Relaxed structures: SrPbTeO6

In SrPbTeO6, every Sr atom was replaced by Ca or Ba. Each began in the structure of SrPbTeO6, and the atoms and the lattice relaxed within its symmetry.

CaPbTeO6 (P312), relaxed in PBEsol (VASP):
{"group": "P312", "cell": {"a": 5.425, "c": 4.963}, "sites": [["Ca", "1a", 0, 0, 0], ["O", "6l", 0.3776, 0.0314, 0.724], ["Pb", "1d", "1/3", "2/3", 0.5], ["Te", "1f", "2/3", "1/3", 0.5]]}

CaPbTeO6 (P312), relaxed in HSE06 (VASP):
{"group": "P312", "cell": {"a": 5.397, "c": 5.011}, "sites": [["Ca", "1a", 0, 0, 0], ["O", "6l", 0.3799, 0.032, 0.7176], ["Pb", "1d", "1/3", "2/3", 0.5], ["Te", "1f", "2/3", "1/3", 0.5]]}

BaPbTeO6 (P312), relaxed in PBEsol (VASP):
{"group": "P312", "cell": {"a": 5.503, "c": 5.669}, "sites": [["Ba", "1a", 0, 0, 0], ["O", "6l", 0.3937, 0.0312, 0.7011], ["Pb", "1d", "1/3", "2/3", 0.5], ["Te", "1f", "2/3", "1/3", 0.5]]}

BaPbTeO6 (P312), relaxed in HSE06 (VASP):
{"group": "P312", "cell": {"a": 5.474, "c": 5.724}, "sites": [["Ba", "1a", 0, 0, 0], ["O", "6l", 0.3953, 0.0317, 0.695], ["Pb", "1d", "1/3", "2/3", 0.5], ["Te", "1f", "2/3", "1/3", 0.5]]}

CaPbTeO6 (P312), held on the lattice of SrPbTeO6, relaxed in r2SCAN (VASP):
{"group": "P312", "cell": {"a": 5.465, "c": 5.317}, "sites": [["Ca", "1a", 0, 0, 0], ["O", "6l", 0.381, 0.0336, 0.7099], ["Pb", "1d", "1/3", "2/3", 0.5], ["Te", "1f", "2/3", "1/3", 0.5]]}

CaPbTeO6 (P312), held on the lattice of SrPbTeO6, relaxed in PBEsol (VASP):
{"group": "P312", "cell": {"a": 5.468, "c": 5.301}, "sites": [["Ca", "1a", 0, 0, 0], ["O", "6l", 0.3793, 0.0321, 0.7127], ["Pb", "1d", "1/3", "2/3", 0.5], ["Te", "1f", "2/3", "1/3", 0.5]]}

CaPbTeO6 (P312), held on the lattice of SrPbTeO6, relaxed in HSE06 (VASP):
{"group": "P312", "cell": {"a": 5.439, "c": 5.345}, "sites": [["Ca", "1a", 0, 0, 0], ["O", "6l", 0.3819, 0.0325, 0.7067], ["Pb", "1d", "1/3", "2/3", 0.5], ["Te", "1f", "2/3", "1/3", 0.5]]}
